Relaxed structures: P6/mmm ZrB2(10-11) on Fm-3m Cu(111)

5 cells of ZrB2(10-11) on 13 of Cu(111), with [4-51-3] along [3-41]; the film is strained by +1.5% and −0.4% in the plane and +0.1% along its normal. The learned potential PET-MAD placed the film on the substrate, for up to three pairs of terminations. DFT then relaxed up to 6 Å on each side of the interface, with the rest of the substrate held and the rest of the film rigid, and the same atoms of each slab alone.

The interface (60 B, 78 Cu and 30 Zr atoms), relaxed in r2SCAN+rVV10:
168
Lattice="-2.5239 8.7432 0 -6.3098 -6.5574 0 0 0 38.4" pbc="T T F"
Cu -6.309 -3.648 7.472
Cu -3.785 -3.648 7.472
Cu -7.571 -1.462 7.472
Cu -5.047 -1.462 7.472
Cu -2.523 -1.462 7.472
Cu -6.309 0.724 7.472
Cu -3.785 0.724 7.472
Cu -1.261 0.724 7.472
Cu -7.571 2.909 7.472
Cu -5.047 2.909 7.472
Cu -2.523 2.909 7.472
Cu -3.785 5.095 7.472
Cu -2.523 7.281 7.472
Cu -6.31 -5.106 9.499
Cu -5.048 -2.92 9.499
Cu -6.31 -0.734 9.499
Cu -3.786 -0.734 9.499
Cu -1.262 -0.734 9.499
Cu -7.572 1.452 9.499
Cu -5.048 1.452 9.499
Cu -2.524 1.452 9.499
Cu -6.31 3.638 9.499
Cu -3.786 3.638 9.499
Cu -1.262 3.638 9.499
Cu -5.048 5.823 9.499
Cu -2.524 5.823 9.499
Cu -5.043 -4.369 11.532
Cu -6.305 -2.184 11.532
Cu -3.781 -2.184 11.532
Cu -7.567 0.002 11.532
Cu -5.043 0.002 11.532
Cu -2.519 0.002 11.532
Cu -8.829 2.188 11.532
Cu -6.305 2.188 11.532
Cu -3.781 2.188 11.532
Cu -1.257 2.188 11.532
Cu -5.043 4.374 11.532
Cu -2.519 4.374 11.532
Cu -3.781 6.559 11.532
Cu -6.311 0.722 13.543
Cu -1.246 0.742 13.542
Cu -5.034 2.946 13.544
Cu -6.309 -3.599 13.576
Cu -3.803 -3.631 13.614
Cu -7.61 -1.452 13.615
Cu -2.55 -1.456 13.588
Cu -5.047 -1.447 13.619
Cu -3.776 0.715 13.579
Cu -7.564 2.914 13.563
Cu -2.527 2.92 13.584
Cu -3.792 5.138 13.606
Cu -2.522 7.275 13.595
Cu -6.285 -5.038 15.539
Cu -1.29 -0.715 15.538
Cu -5.058 1.487 15.499
Cu -6.37 -0.732 15.605
Cu -7.535 1.419 15.603
Cu -2.489 1.413 15.596
Cu -6.289 3.619 15.62
Cu -3.767 3.724 15.596
Cu -5.052 -2.86 15.721
Cu -1.289 3.639 15.679
Cu -5.094 5.845 15.691
Cu -3.766 -0.732 15.78
Cu -2.551 5.861 15.861
Cu -0.011 0.02 17.397
Cu -3.817 2.212 17.406
Cu -5.208 0.133 17.501
Cu -5.027 -4.416 17.601
Cu -6.396 -2.084 17.724
Cu -1.248 2.067 17.691
Cu -5.038 4.35 17.717
Cu -4.025 6.85 17.688
Cu -6.399 2.161 17.769
Cu -2.529 4.236 17.87
Cu -3.91 -2.274 18.066
Cu -7.8 0.029 18.143
Cu -2.815 0.17 18.129
B -7.578 -1.704 19.595
B -2.752 -1.303 19.649
B -2.037 1.775 19.633
B -6.102 4.422 19.578
B -6.823 1.335 19.666
Zr -4.495 2.397 19.94
Zr -6.018 -3.712 19.97
Zr -5.253 -0.669 19.982
Zr -0.45 -0.228 19.955
Zr -3.743 5.459 19.979
B -2.202 3.454 20.247
B -3.708 -2.668 20.292
B -7.732 -0.05 20.322
B -2.923 0.379 20.317
B -6.98 3.012 20.27
B -5.581 -5.452 21.74
B -4.824 -2.393 21.749
B -4.062 0.665 21.745
B -3.315 3.728 21.734
B -2.548 6.786 21.75
Zr -7.318 -1.785 22.091
Zr -2.514 -1.346 22.103
Zr -6.551 1.281 22.104
Zr -1.761 1.718 22.098
Zr -5.803 4.337 22.084
B -4.24 2.333 22.442
B -2.724 8.456 22.45
B -5.758 -3.789 22.452
B -4.999 -0.726 22.459
B -3.488 5.392 22.456
B -6.852 -3.517 23.916
B -6.096 -0.457 23.915
B -1.299 -0.018 23.914
B -5.338 2.605 23.913
B -4.581 5.66 23.916
Zr -4.543 -2.467 24.269
Zr -3.784 0.597 24.269
Zr -7.823 3.22 24.269
Zr -3.029 3.655 24.267
Zr -2.27 6.714 24.269
B -7.024 -1.851 24.627
B -2.228 -1.414 24.627
B -6.266 1.209 24.627
B -1.471 1.646 24.627
B -5.509 4.269 24.627
B -4.088 -4.202 26.076
B -3.33 -1.142 26.076
B -7.369 1.481 26.076
B -2.573 1.918 26.076
B -1.816 4.978 26.076
Zr -6.553 -3.591 26.43
Zr -5.796 -0.53 26.43
Zr -1 -0.093 26.43
Zr -5.039 2.53 26.43
Zr -4.282 5.59 26.43
B -4.248 -2.537 26.785
B -3.49 0.523 26.785
B -7.529 3.146 26.785
B -2.733 3.583 26.785
B -1.976 6.643 26.785
B -6.097 -5.329 28.256
B -5.34 -2.269 28.256
B -4.583 0.792 28.256
B -3.826 3.852 28.256
B -3.068 6.912 28.256
Zr -3.029 -1.216 28.564
Zr -7.067 1.407 28.564
Zr -2.272 1.844 28.564
Zr -6.31 4.467 28.564
Zr -1.514 4.904 28.564
B -6.267 -3.662 28.96
B -5.51 -0.602 28.96
B -0.715 -0.165 28.96
B -4.753 2.458 28.96
B -3.996 5.518 28.96
B -6.639 -0.322 30.513
B -1.844 0.115 30.513
B -5.882 2.738 30.513
B -1.087 3.175 30.513
B -5.125 5.798 30.513
Zr -5.829 -5.395 30.736
Zr -5.072 -2.335 30.736
Zr -4.314 0.725 30.736
Zr -3.557 3.785 30.736
Zr -2.8 6.845 30.736
B -7.616 -1.707 30.98
B -2.821 -1.27 30.98
B -6.859 1.353 30.98
B -2.064 1.79 30.98
B -6.102 4.413 30.98

The strained slab of P6/mmm ZrB2(10-11) alone (60 B and 30 Zr atoms), relaxed in r2SCAN+rVV10:
90
Lattice="-2.5239 8.7432 0 -6.3098 -6.5574 0 0 0 25.6" pbc="T T F"
B -7.471 -1.763 7.172
B -2.675 -1.326 7.172
B -6.714 1.297 7.172
B -1.918 1.734 7.172
B -5.956 4.357 7.172
Zr -6.014 -3.747 7.37
Zr -5.257 -0.687 7.37
Zr -0.462 -0.25 7.37
Zr -4.5 2.373 7.37
Zr -3.743 5.433 7.37
B -3.654 -2.707 7.685
B -7.692 -0.084 7.685
B -2.897 0.353 7.685
B -6.935 2.976 7.685
B -2.14 3.413 7.685
B -5.574 -5.48 9.164
B -4.816 -2.42 9.164
B -4.059 0.64 9.164
B -3.302 3.7 9.164
B -2.545 6.761 9.164
Zr -7.299 -1.806 9.584
Zr -2.503 -1.368 9.584
Zr -6.541 1.255 9.584
Zr -1.746 1.692 9.584
Zr -5.784 4.315 9.584
B -5.747 -3.813 9.882
B -4.99 -0.753 9.882
B -4.233 2.307 9.882
B -3.475 5.367 9.882
B -2.718 8.427 9.882
B -6.845 -3.541 11.366
B -6.088 -0.481 11.366
B -1.292 -0.044 11.366
B -5.331 2.579 11.366
B -4.574 5.639 11.366
Zr -4.545 -2.487 11.715
Zr -3.788 0.573 11.715
Zr -7.826 3.196 11.715
Zr -3.031 3.633 11.715
Zr -2.273 6.694 11.715
B -7.018 -1.875 12.078
B -2.222 -1.438 12.078
B -6.26 1.185 12.078
B -1.465 1.622 12.078
B -5.503 4.245 12.078
B -4.082 -4.226 13.526
B -3.324 -1.166 13.526
B -7.363 1.457 13.526
B -2.567 1.895 13.526
B -1.81 4.955 13.526
Zr -6.547 -3.614 13.88
Zr -5.79 -0.554 13.88
Zr -0.995 -0.117 13.88
Zr -5.033 2.506 13.88
Zr -4.276 5.566 13.88
B -4.242 -2.561 14.236
B -3.485 0.499 14.236
B -7.523 3.122 14.236
B -2.727 3.559 14.236
B -1.97 6.619 14.236
B -6.091 -5.352 15.706
B -5.334 -2.292 15.706
B -4.577 0.768 15.706
B -3.82 3.828 15.706
B -3.063 6.888 15.706
Zr -3.023 -1.24 16.014
Zr -7.061 1.383 16.014
Zr -2.266 1.82 16.014
Zr -6.304 4.443 16.014
Zr -1.509 4.88 16.014
B -6.261 -3.686 16.41
B -5.504 -0.626 16.41
B -0.709 -0.189 16.41
B -4.747 2.434 16.41
B -3.99 5.494 16.41
B -6.633 -0.346 17.963
B -1.838 0.091 17.963
B -5.876 2.714 17.963
B -1.081 3.151 17.963
B -5.119 5.774 17.963
Zr -5.823 -5.419 18.186
Zr -5.066 -2.359 18.186
Zr -4.309 0.701 18.186
Zr -3.551 3.762 18.186
Zr -2.794 6.822 18.186
B -7.611 -1.731 18.431
B -2.815 -1.294 18.431
B -6.853 1.329 18.431
B -2.058 1.767 18.431
B -6.096 4.39 18.431
